Relaxed structures: Pnma MoO3(100) on Fm-3m Mg2Si(110)

6 cells of MoO3(100) on 3 of Mg2Si(110), with [001] along [1-1-2]; the film is strained by −0.8% and −1.0% in the plane and +1.3% along its normal. The learned potential PET-MAD placed the film on the substrate, for up to three pairs of terminations. DFT then relaxed up to 6 Å on each side of the interface, with the rest of the substrate held and the rest of the film rigid, and the same atoms of each slab alone.

The interface (60 Mg, 36 Mo, 108 O and 30 Si atoms), relaxed in r2SCAN+rVV10:
234
Lattice="4.4702 6.3218 0 -8.9404 6.3218 0 0 0 56" pbc="T T F"
Si -2.237 3.16 7.225
Si 2.233 3.16 7.225
Si -2.237 9.482 7.225
Mg -0.001 1.705 7.34
Mg -4.471 4.61 7.346
Mg -0.001 4.61 7.346
Mg -4.471 8.026 7.34
Mg -0.001 8.026 7.34
Mg -4.471 10.932 7.346
Si 0.001 0.001 9.442
Si -4.469 6.322 9.442
Si 0.001 6.322 9.442
Mg -2.234 1.607 9.463
Mg -2.233 4.716 9.464
Mg 2.237 4.716 9.464
Mg -6.704 7.928 9.463
Mg -2.234 7.928 9.463
Mg -2.234 11.038 9.464
Mg 0 1.58 11.716
Si -2.235 3.161 11.716
Si 2.235 3.161 11.716
Mg -4.47 4.741 11.716
Mg 0 4.741 11.716
Mg -4.47 7.902 11.716
Mg 0 7.902 11.716
Si -2.235 9.483 11.716
Mg -4.47 11.063 11.716
Si 0 0 13.951
Mg -2.235 1.58 13.951
Mg -6.705 4.741 13.951
Mg -2.235 4.741 13.951
Mg 2.235 4.741 13.951
Si -4.47 6.322 13.951
Si 0 6.322 13.951
Mg -6.705 7.902 13.951
Mg -2.235 7.902 13.951
Mg 0 1.58 16.186
Si -2.235 3.161 16.186
Si 2.235 3.161 16.186
Mg -4.47 4.741 16.186
Mg 0 4.741 16.186
Mg -4.47 7.902 16.186
Mg 0 7.902 16.186
Si -2.235 9.483 16.186
Mg -4.47 11.063 16.186
Si 0 0 18.421
Mg -2.235 1.58 18.421
Mg -6.705 4.741 18.421
Mg -2.235 4.741 18.421
Mg 2.235 4.741 18.421
Si -4.47 6.322 18.421
Si 0 6.322 18.421
Mg -6.705 7.902 18.421
Mg -2.235 7.902 18.421
Mg 0 1.58 20.656
Si -2.235 3.161 20.656
Si 2.235 3.161 20.656
Mg -4.47 4.741 20.656
Mg 0 4.741 20.656
Mg -4.47 7.902 20.656
Mg 0 7.902 20.656
Si -2.235 9.483 20.656
Mg -4.47 11.063 20.656
Mg -2.245 4.765 22.86
Si -8.911 6.317 22.917
Si -4.508 6.314 22.876
Si 0.004 6.306 22.89
Mg -6.689 7.936 22.902
Mg -2.271 7.871 22.912
Mg 2.238 7.884 22.853
Mg -2.239 11.03 22.896
Mg 2.244 4.743 22.969
Si -2.261 3.207 24.967
Mg 0.016 1.698 25.076
Mg -4.531 4.638 25.094
Mg 0.002 7.952 25.057
Mg -0.116 4.732 25.231
Mg -4.59 7.831 25.203
Si -2.261 9.387 25.166
Mg -4.313 11.061 25.238
Si 2.263 3.235 25.255
Mg -2.288 1.837 27.21
Si -0.085 0.249 27.293
Si -4.44 6.028 27.294
Si 0.157 6.445 27.305
Mg 2.279 4.883 27.439
Mg -2.431 7.883 27.393
Mg -6.427 8.037 28.109
Mg -2.128 5.049 28.328
O -5.788 6.047 28.416
Mg -2.83 10.927 28.381
O -1.083 6.833 28.45
O 0.62 1.13 28.6
O -2.291 3.123 28.605
O -3.39 9.001 28.619
O -6.205 9.902 28.749
O -1.438 4.943 30.258
O 3.804 5.875 30.265
O -2.148 10.45 30.261
O 0.798 8.012 30.401
Mo -2.616 3.163 30.452
Mo 2.524 4.125 30.544
O -3.974 4.415 30.491
O 1.218 5.388 30.546
Mo -0.38 6.469 30.478
O -4.311 7.162 30.483
Mo -3.241 8.758 30.473
Mo 0.3 1.045 30.573
Mo -5.401 5.642 30.576
O 1.45 2.736 30.752
O -6.977 6.63 30.822
O -1.767 7.735 30.866
O -1.032 2.287 30.984
O -4.732 9.715 31.067
O -0.297 6.476 32.497
O -2.551 3.368 32.58
O -5.44 5.484 32.572
O 0.375 1.156 32.709
O 2.663 4.454 32.667
O -3.235 8.649 32.701
O 0.066 3.888 33.106
O -2.871 5.987 33.1
O 2.243 7.077 33.111
O -5.892 8.103 33.114
O -0.622 9.151 33.104
O -3.596 11.259 33.116
Mo -1.01 2.383 33.349
Mo -1.766 7.602 33.347
Mo -3.982 4.426 33.36
Mo 1.233 5.535 33.356
Mo -6.972 6.555 33.359
Mo -4.725 9.726 33.353
O -1.03 2.329 35.014
O -4.01 4.436 35.014
O 1.206 5.49 35.014
O -6.99 6.543 35.014
O -1.774 7.597 35.014
O -4.755 9.704 35.014
O 1.563 2.849 35.65
O -1.417 4.956 35.65
O 3.798 6.01 35.65
O -4.398 7.063 35.65
O 0.818 8.117 35.65
O -2.163 10.224 35.65
Mo 1.644 2.985 37.316
Mo -1.336 5.092 37.316
Mo 3.879 6.146 37.316
Mo -4.316 7.199 37.316
Mo 0.899 8.253 37.316
Mo -2.081 10.36 37.316
O 0.386 1.255 37.55
O -2.595 3.362 37.55
O 2.621 4.416 37.55
O -5.575 5.469 37.55
O -0.36 6.523 37.55
O -3.34 8.63 37.55
O -0.021 3.807 37.867
O -3.001 5.915 37.867
O 2.214 6.968 37.867
O -5.981 8.022 37.867
O -0.766 9.075 37.867
O -3.746 11.183 37.867
O 1.489 2.776 39.704
O -1.491 4.884 39.704
O 3.724 5.937 39.704
O -4.471 6.991 39.704
O 0.744 8.045 39.704
O -2.236 10.152 39.704
O -1.157 2.171 40.025
O -4.137 4.279 40.025
O 1.078 5.332 40.025
O -7.117 6.386 40.025
O -1.902 7.439 40.025
O -4.882 9.547 40.025
Mo -0.172 3.597 40.255
Mo -3.152 5.705 40.255
Mo 2.063 6.758 40.255
Mo -6.132 7.812 40.255
Mo -0.917 8.866 40.255
Mo -3.897 10.973 40.255
O -0.088 3.726 41.92
O -3.068 5.833 41.92
O 2.148 6.887 41.92
O -6.048 7.94 41.92
O -0.833 8.994 41.92
O -3.813 11.101 41.92
O 0.267 1.07 42.54
O -2.713 3.177 42.54
O 2.502 4.231 42.54
O -5.693 5.285 42.54
O -0.478 6.338 42.54
O -3.458 8.446 42.54
Mo 0.185 0.954 44.206
Mo -2.795 3.062 44.206
Mo 2.421 4.115 44.206
Mo -5.775 5.169 44.206
Mo -0.56 6.222 44.206
Mo -3.54 8.33 44.206
O 1.42 2.704 44.449
O -1.56 4.811 44.449
O 3.655 5.865 44.449
O -4.54 6.918 44.449
O 0.675 7.972 44.449
O -2.305 10.079 44.449
O -1.137 2.247 44.753
O -4.117 4.354 44.753
O 1.098 5.407 44.753
O -7.097 6.461 44.753
O -1.882 7.515 44.753
O -4.862 9.622 44.753
O 0.334 1.164 46.602
O -2.646 3.271 46.602
O 2.569 4.325 46.602
O -5.626 5.378 46.602
O -0.411 6.432 46.602
O -3.391 8.539 46.602
O 0.011 3.874 46.932
O -2.969 5.981 46.932
O 2.247 7.035 46.932
O -5.949 8.088 46.932
O -0.734 9.142 46.932
O -3.714 11.249 46.932
Mo -0.985 2.454 47.164
Mo -3.965 4.561 47.164
Mo 1.25 5.614 47.164
Mo -6.945 6.668 47.164
Mo -1.73 7.722 47.164
Mo -4.71 9.829 47.164
O -1.073 2.329 48.822
O -4.054 4.436 48.822
O 1.162 5.49 48.822
O -7.034 6.543 48.822
O -1.818 7.597 48.822
O -4.799 9.704 48.822

The strained slab of Pnma MoO3(100) alone (36 Mo and 108 O atoms), relaxed in r2SCAN+rVV10:
144
Lattice="4.4702 6.3218 0 -8.9404 6.3218 0 0 0 33.6" pbc="T T F"
O 0.226 1.2 6.815
O -2.755 3.306 6.815
O 2.461 4.36 6.815
O -5.734 5.414 6.815
O -0.519 6.467 6.815
O -3.499 8.574 6.815
Mo 0.14 1.078 8.473
Mo -2.84 3.185 8.473
Mo 2.375 4.239 8.473
Mo -5.82 5.292 8.473
Mo -0.605 6.346 8.473
Mo -3.585 8.453 8.473
O 1.373 2.821 8.708
O -1.607 4.927 8.708
O 3.608 5.981 8.708
O -4.588 7.035 8.708
O 0.627 8.089 8.708
O -2.353 10.196 8.708
O -1.182 2.37 9.028
O -4.162 4.476 9.028
O 1.053 5.53 9.028
O -7.142 6.584 9.028
O -1.927 7.637 9.028
O -4.907 9.745 9.028
O 0.294 1.294 10.876
O -2.686 3.401 10.876
O 2.529 4.455 10.876
O -5.666 5.508 10.876
O -0.451 6.562 10.876
O -3.431 8.669 10.876
O -0.026 4.003 11.191
O -3.006 6.11 11.191
O 2.209 7.163 11.191
O -5.986 8.217 11.191
O -0.771 9.271 11.191
O -3.751 11.378 11.191
Mo -1.025 2.588 11.426
Mo -4.005 4.695 11.426
Mo 1.21 5.749 11.426
Mo -6.985 6.802 11.426
Mo -1.771 7.856 11.426
Mo -4.75 9.963 11.426
O -1.111 2.465 13.089
O -4.091 4.572 13.089
O 1.124 5.626 13.089
O -7.071 6.68 13.089
O -1.856 7.733 13.089
O -4.836 9.841 13.089
O 1.481 2.985 13.725
O -1.499 5.092 13.725
O 3.716 6.146 13.725
O -4.479 7.199 13.725
O 0.736 8.253 13.725
O -2.244 10.36 13.725
Mo 1.562 3.121 15.391
Mo -1.418 5.228 15.391
Mo 3.797 6.282 15.391
Mo -4.398 7.336 15.391
Mo 0.817 8.389 15.391
Mo -2.163 10.496 15.391
O 0.304 1.391 15.625
O -2.676 3.498 15.625
O 2.539 4.552 15.625
O -5.656 5.606 15.625
O -0.441 6.659 15.625
O -3.421 8.766 15.625
O -0.103 3.943 15.941
O -3.083 6.051 15.941
O 2.132 7.104 15.941
O -6.063 8.158 15.941
O -0.848 9.212 15.941
O -3.828 11.319 15.941
O 1.407 2.913 17.779
O -1.573 5.02 17.779
O 3.643 6.074 17.779
O -4.553 7.127 17.779
O 0.662 8.181 17.779
O -2.318 10.288 17.779
O -1.238 2.308 18.099
O -4.219 4.415 18.099
O 0.997 5.468 18.099
O -7.199 6.522 18.099
O -1.984 7.576 18.099
O -4.964 9.683 18.099
Mo -0.254 3.734 18.33
Mo -3.234 5.841 18.33
Mo 1.982 6.895 18.33
Mo -6.214 7.948 18.33
Mo -0.999 9.002 18.33
Mo -3.979 11.109 18.33
O -0.169 3.862 19.995
O -3.149 5.97 19.995
O 2.066 7.023 19.995
O -6.13 8.077 19.995
O -0.914 9.13 19.995
O -3.894 11.238 19.995
O 0.185 1.206 20.615
O -2.795 3.314 20.615
O 2.421 4.367 20.615
O -5.775 5.421 20.615
O -0.559 6.475 20.615
O -3.54 8.582 20.615
Mo 0.104 1.091 22.281
Mo -2.876 3.198 22.281
Mo 2.339 4.251 22.281
Mo -5.856 5.305 22.281
Mo -0.641 6.359 22.281
Mo -3.621 8.466 22.281
O 1.339 2.84 22.524
O -1.642 4.947 22.524
O 3.574 6.001 22.524
O -4.622 7.055 22.524
O 0.594 8.108 22.524
O -2.387 10.216 22.524
O -1.219 2.383 22.828
O -4.199 4.49 22.828
O 1.016 5.544 22.828
O -7.179 6.597 22.828
O -1.964 7.651 22.828
O -4.944 9.758 22.828
O 0.252 1.3 24.677
O -2.728 3.407 24.677
O 2.487 4.461 24.677
O -5.708 5.514 24.677
O -0.493 6.568 24.677
O -3.473 8.675 24.677
O -0.07 4.01 25.007
O -3.05 6.117 25.007
O 2.165 7.171 25.007
O -6.031 8.225 25.007
O -0.815 9.278 25.007
O -3.795 11.385 25.007
Mo -1.067 2.59 25.239
Mo -4.047 4.697 25.239
Mo 1.169 5.751 25.239
Mo -7.027 6.804 25.239
Mo -1.812 7.858 25.239
Mo -4.792 9.965 25.239
O -1.155 2.465 26.897
O -4.135 4.572 26.897
O 1.08 5.626 26.897
O -7.115 6.68 26.897
O -1.9 7.733 26.897
O -4.88 9.841 26.897
